Relaxed crystal structures

Sc3MoN4 (P-1), relaxed in HSE06:
{"group": "P-1", "cell": {"a": 5.467, "b": 6.207, "c": 10.742, "alpha": 90.06, "beta": 80.99, "gamma": 73.52}, "sites": [["Mo", "2i", 0.001, 0.1031, 0.1074], ["Mo", "2i", -0.0014, 0.6451, 0.1053], ["Sc", "2i", -0.0034, 0.8745, 0.3713], ["Sc", "2i", -0.0013, 0.3763, 0.3679], ["Sc", "2i", 0.4903, 0.253, 0.0012], ["Sc", "2i", 0.4936, 0.001, 0.2484], ["Sc", "2i", 0.501, 0.4999, 0.2458], ["Sc", "2i", 0.4996, 0.2507, 0.4999], ["N", "2i", 0.2706, 0.0516, 0.9384], ["N", "2i", 0.2524, 0.5672, 0.9353], ["N", "2i", 0.2451, 0.8137, 0.1832], ["N", "2i", 0.2305, 0.317, 0.1797], ["N", "2i", 0.2486, 0.0635, 0.4351], ["N", "2i", 0.2511, 0.5615, 0.4353], ["N", "2i", 0.252, 0.8156, 0.6926], ["N", "2i", 0.2527, 0.309, 0.6915]]}

Sc3MoN4 (P-1), relaxed in r2SCANh:
{"group": "P-1", "cell": {"a": 5.479, "b": 6.22, "c": 10.761, "alpha": 90.05, "beta": 80.96, "gamma": 73.52}, "sites": [["Mo", "2i", 0.0009, 0.1032, 0.1076], ["Mo", "2i", -0.0012, 0.6453, 0.1057], ["Sc", "2i", -0.0037, 0.8746, 0.3716], ["Sc", "2i", -0.0015, 0.3764, 0.3681], ["Sc", "2i", 0.4906, 0.253, 0.0013], ["Sc", "2i", 0.4931, 0.0012, 0.2487], ["Sc", "2i", 0.5009, 0.4999, 0.2461], ["Sc", "2i", 0.4996, 0.2508, 0.4999], ["N", "2i", 0.2714, 0.0517, 0.9381], ["N", "2i", 0.2532, 0.5667, 0.9352], ["N", "2i", 0.2452, 0.8136, 0.1835], ["N", "2i", 0.2309, 0.3172, 0.18], ["N", "2i", 0.2483, 0.0636, 0.4352], ["N", "2i", 0.2508, 0.5615, 0.4354], ["N", "2i", 0.2523, 0.8154, 0.6923], ["N", "2i", 0.2532, 0.3089, 0.6911]]}
